Relaxed surfaces of GdCaCoNi3 (R3m)

Miller indices refer to the conventional cell with roughly a = 5.1 Å, c = 12.5 Å. A slab's termination, or an adsorbate's site, needn't be the most stable one. Unless it was free, the lattice is the bulk crystal's, which may come from another functional.

A (0001) slab (6 Ca, 6 Co, 6 Gd and 18 Ni atoms, net moment 29.4 μB), relaxed in r2SCAN with the first 14 atoms held:
36
Lattice="5.1521 0 0 0 8.9236 0 0 0 27.4467" pbc="T T F"
Co 0 2.975 11.712
Co 2.576 7.436 11.712
Ca 0 0 12.228
Ca 2.576 4.462 12.228
Ni 1.283 2.234 13.75
Ni 3.87 2.234 13.75
Ni 0 4.455 13.75
Ni 1.294 6.696 13.75
Ni 3.859 6.696 13.75
Ni 2.576 8.917 13.75
Gd 0 0 15.292
Gd 2.576 4.462 15.292
Co 2.576 1.487 15.734
Co 0 5.949 15.734
Ca 2.576 1.742 7.93
Ca 0 5.806 8.012
Co 0 0.021 8.097
Ni 0 1.637 9.706
Ni 1.355 8.097 9.726
Ni 3.797 8.097 9.726
Ni 1.3 3.757 9.792
Ni 3.852 3.757 9.792
Ni 2.576 5.91 9.788
Gd 2.576 1.479 11.172
Gd 0 5.951 11.204
Ca 0 2.969 16.216
Ca 2.576 7.444 16.254
Ni 2.576 2.993 17.744
Ni 1.341 0.804 17.78
Ni 3.811 0.804 17.78
Ni 1.289 5.178 17.756
Ni 3.863 5.178 17.756
Ni 0 7.337 17.796
Gd 0 3.064 19.266
Gd 2.576 7.308 19.343
Co 0 8.914 19.491

A (01-12) slab (6 Ca, 6 Co, 6 Gd and 18 Ni atoms, net moment 31 μB), relaxed in r2SCAN with the first 14 atoms held:
36
Lattice="7.1812 0 0 0.2113 7.1781 0 0 0 26.1422" pbc="T T F"
Ca 2.422 1.204 11.277
Ca 6.118 4.793 11.277
Co 6.85 0.341 12.167
Ni 5.12 2.123 12.188
Co 3.365 3.93 12.167
Ni 1.635 5.712 12.188
Gd 0.653 3.025 13.1
Gd 4.349 6.614 13.1
Ni 1.424 0.375 13.974
Ni 3.28 2.177 13.974
Ni 5.12 3.964 13.974
Ni 6.976 5.766 13.974
Ca 5.907 1.313 14.865
Ca 2.422 4.902 14.865
Ca 6.105 1.106 7.473
Co 3.436 0.286 8.76
Ni 1.543 1.916 8.791
Co 7.004 3.75 8.759
Ni 5.432 5.69 8.787
Gd 4.023 3.251 9.212
Gd 1.028 6.337 9.37
Ni 5.161 0.368 10.359
Ni 6.87 2.031 10.362
Ni 1.61 3.856 10.441
Ni 3.492 5.679 10.44
Co 3.171 0.432 15.686
Ni 1.418 2.233 15.714
Co 6.794 4.097 15.766
Ni 5.173 5.769 15.781
Gd 3.876 2.876 16.963
Gd 0.917 6.975 16.965
Ni 5.03 0.36 17.338
Ni 6.68 2.351 17.325
Ni 1.361 4.157 17.324
Ni 3.4 5.749 17.336
Ca 5.959 4.953 18.684

A (11-23) slab (5 Ca, 5 Co, 5 Gd and 15 Ni atoms, net moment 25.6 μB), relaxed in r2SCAN with the first 11 atoms held:
30
Lattice="5.0026 0 0 -2.3497 8.5202 0 0 0 25.3947" pbc="T T F"
Ni 3.977 3.428 11.197
Gd -0.938 8.08 12.029
Ni 3.977 1.102 12.277
Ni 0.306 5.36 12.286
Co 2.825 5.351 12.267
Ca 1.526 2.64 12.545
Ni 1.627 7.275 13.366
Gd -0.938 3.407 14.198
Co 2.825 0.678 14.436
Ni 1.627 4.949 14.446
Ni 0.306 0.687 14.455
Ca 3.91 3.853 7.305
Gd 3.804 0.397 7.619
Ni 1.309 1.863 8.115
Co 0.177 6.334 8.176
Ni 2.623 6.321 8.201
Ni -1.028 8.183 9.081
Gd 1.454 4.143 9.725
Co 0.107 1.53 10.089
Ni 2.691 1.518 10.103
Ni -1.001 5.694 10.149
Ca 1.525 7.311 10.433
Ca -0.82 6.518 14.656
Ni 1.589 2.561 15.567
Ni 1.599 0.234 16.447
Co 0.487 4.508 16.47
Ni 2.963 4.576 16.451
Gd 1.709 7.244 16.548
Ni -0.795 6.47 17.318
Ca 3.983 2.07 17.368

A (01-15) slab (5 Ca, 5 Co, 5 Gd and 15 Ni atoms, net moment 25.3 μB), relaxed in r2SCAN with the first 11 atoms held:
30
Lattice="5.1521 0 0 2.576 8.4545 0 0 0 25.2243" pbc="T T F"
Co 2.576 6.783 10.848
Ni 1.294 2.571 10.87
Ni 3.859 2.571 10.87
Gd 5.152 5.264 11.166
Ni 5.152 0.6 11.935
Ca 2.576 4.412 12.716
Co 5.152 2.858 12.97
Ni 3.859 7.101 12.992
Ni 6.446 7.101 12.992
Gd 2.576 1.34 13.289
Ni 5.152 5.13 14.058
Ca 5.152 4.07 8.02
Ni 5.152 8.429 8.038
Gd 5.152 0.631 8.856
Co 2.576 2.235 8.902
Ni 3.886 6.49 8.919
Ni 6.419 6.49 8.919
Ni 2.576 4.519 9.746
Ca 5.152 8.363 10.665
Ca 5.152 0.482 14.774
Co 5.152 7.329 15.055
Ni 1.209 3.202 15.154
Ni 3.943 3.202 15.154
Gd 2.576 5.795 15.506
Ni 2.576 1.227 16.144
Ni 3.824 7.855 16.981
Ni 6.48 7.855 16.981
Co 2.576 3.366 17.07
Gd 5.152 1.883 17.608
Ca 5.152 5.437 17.843

A (20-25) slab (7 Ca, 7 Co, 7 Gd and 21 Ni atoms, net moment 35.1 μB), relaxed in r2SCAN with the first 16 atoms held:
42
Lattice="5.1521 0 0 -2.576 10.9551 0 0 0 26.6015" pbc="T T F"
Ca 2.576 2.846 11.163
Ni 2.576 0.005 11.772
Ni -1.283 5.476 11.765
Ni 1.283 5.476 11.765
Gd 0 8.125 12.359
Co 0 3.477 12.605
Ca 2.576 9.838 12.801
Ni 1.294 1.513 13.403
Ni 3.859 1.513 13.403
Ni 2.576 6.997 13.41
Gd 2.576 4.162 13.997
Co 0 10.469 14.243
Ca 0 5.875 14.439
Ni 0 3.034 15.048
Ni -1.294 8.505 15.041
Ni 1.294 8.505 15.041
Ca 2.576 10.831 7.631
Co 0 4.204 7.912
Ca 0 7.59 8.42
Ni 1.31 2.41 8.685
Ni 3.842 2.41 8.685
Ni 2.576 8.106 8.834
Gd 2.576 5.208 9.065
Co 2.576 0.45 9.287
Ni 0 4.085 10.197
Ni -1.304 9.57 10.155
Ni 1.304 9.57 10.155
Gd 0 1.112 10.712
Co 2.576 7.391 11.032
Gd 0 0.037 15.746
Co 2.576 6.59 15.836
Ca 2.576 1.935 15.996
Ni 1.29 4.535 16.648
Ni 3.862 4.535 16.648
Ni 0 10.008 16.697
Gd 0 7.072 17.407
Co 0 2.63 17.477
Ni 2.576 6.133 18.04
Ni 1.342 0.766 18.083
Ni 3.81 0.766 18.083
Ca 2.576 9.208 18.638
Gd 2.576 3.469 18.867

A (10-14) slab (5 Ca, 5 Co, 5 Gd and 15 Ni atoms, net moment 25.7 μB), relaxed in r2SCAN with the first 8 atoms held:
30
Lattice="5.1521 0 0 0 7.1812 0 0 0 27.8568" pbc="T T F"
Ni 2.576 0.006 12.67
Co 0 3.576 12.688
Ni 1.294 1.846 13.914
Ni 3.859 1.846 13.914
Gd 2.576 4.561 13.888
Ca 0 6.329 13.927
Co 2.576 0.091 15.187
Ni 0 3.702 15.169
Co 0 3.266 7.942
Ca 0 6.633 8.122
Gd 2.576 4.318 8.855
Ni 1.334 1.717 9.145
Ni 3.818 1.717 9.145
Co 2.576 7.038 10.086
Ni 0 3.621 10.213
Gd 0 0.765 11.343
Ni 1.286 5.37 11.336
Ni 3.866 5.37 11.336
Ca 2.576 2.636 11.501
Ca 2.576 2.837 16.358
Ni 1.309 5.555 16.448
Ni 3.843 5.555 16.448
Gd 0 0.941 16.534
Co 0 3.89 17.58
Ni 2.576 0.192 17.695
Ni 1.319 2.095 18.699
Ni 3.833 2.095 18.699
Gd 2.576 4.728 18.943
Ni 0 3.804 19.816
Ca 0 7.037 19.792

A (10-17) slab (7 Ca, 7 Co, 7 Gd and 21 Ni atoms, net moment 35.3 μB), relaxed in r2SCAN with the first 15 atoms held:
42
Lattice="5.1521 0 0 -2.576 11.1609 0 0 0 26.4687" pbc="T T F"
Ni -1.283 6.24 11.539
Ni 1.283 6.24 11.539
Co 2.576 0.653 11.565
Ca 2.576 3.614 12.157
Ni 2.576 8.33 12.347
Gd 0 1.881 12.514
Ni -1.294 10.402 13.147
Ni 1.294 10.402 13.147
Co 0 4.815 13.173
Ca 0 7.776 13.765
Ni 2.576 1.331 13.955
Gd 2.576 6.043 14.122
Ni 1.294 3.404 14.755
Ni 3.859 3.404 14.755
Co 2.576 8.977 14.781
Gd 0 0.697 7.774
Ca 0.001 6.815 8.038
Co 0 3.542 8.608
Ni -1.34 9.314 8.551
Ni 1.34 9.314 8.551
Ni 2.576 0.066 9.192
Gd 2.577 4.661 9.23
Ni 1.309 2.062 9.926
Ni 3.843 2.062 9.926
Co 2.577 7.632 9.965
Ca 2.576 10.617 10.644
Ni 0 4.279 10.779
Gd 0 8.756 10.861
Ca 0 0.783 15.316
Ni 0 5.379 15.542
Gd 0 10.178 15.744
Co 2.576 2.04 16.294
Ni -1.31 7.661 16.364
Ni 1.31 7.661 16.364
Ni 2.576 9.655 17.092
Gd 0 3.085 17.48
Ca 2.576 5.252 17.538
Co 0 6.245 17.653
Ni 1.293 0.446 17.764
Ni 3.859 0.446 17.764
Ni 2.576 2.298 18.546
Ca 0 9.091 18.783

A (12-32) slab (7 Ca, 7 Co, 7 Gd and 21 Ni atoms, net moment 35 μB), relaxed in r2SCAN with the first 15 atoms held:
42
Lattice="7.1812 0 0 -3.2737 7.9275 0 0 0 26.3526" pbc="T T F"
Co 3.816 3.033 11.341
Ni -1.424 7.021 11.344
Gd -0.653 4.262 11.763
Ni 5.546 1.453 12.166
Ni 3.902 5.414 12.159
Ca 1.275 6.588 12.562
Ni 2.061 3.82 12.968
Co -3.154 7.76 12.965
Gd 2.832 1.061 13.387
Ni 0.205 2.213 13.783
Ni -1.424 6.18 13.79
Ca 4.76 3.387 14.187
Ni 5.546 0.62 14.592
Co 0.331 4.559 14.589
Gd 3.043 5.788 15.012
Ca 1.29 7.85 7.407
Ca -1.83 5.354 8.138
Co 0.164 1.48 8.37
Ni 1.998 5.33 8.392
Gd 2.95 2.807 8.589
Ni 2.006 0.083 9.038
Ni 0.317 3.811 9.16
Ni 5.55 2.262 9.739
Co 0.318 6.278 9.768
Gd 3.169 7.266 10.071
Ni 3.8 0.697 10.522
Ni 2.106 4.613 10.642
Ca 1.069 1.82 11.003
Ni 2.039 3.039 15.38
Ni 0.427 6.973 15.386
Ca 1.059 0.247 15.726
Ni -1.326 5.42 16.147
Co 3.899 1.368 16.183
Gd -0.695 2.705 16.91
Ni 3.892 3.816 16.91
Ni 2.311 7.747 16.963
Ni 2.094 2.064 17.541
Co 4.031 6.219 17.617
Gd -0.222 7.46 18.229
Ni 0.4 0.57 18.28
Ni -1.404 4.916 18.391
Ca 1.817 4.604 18.576
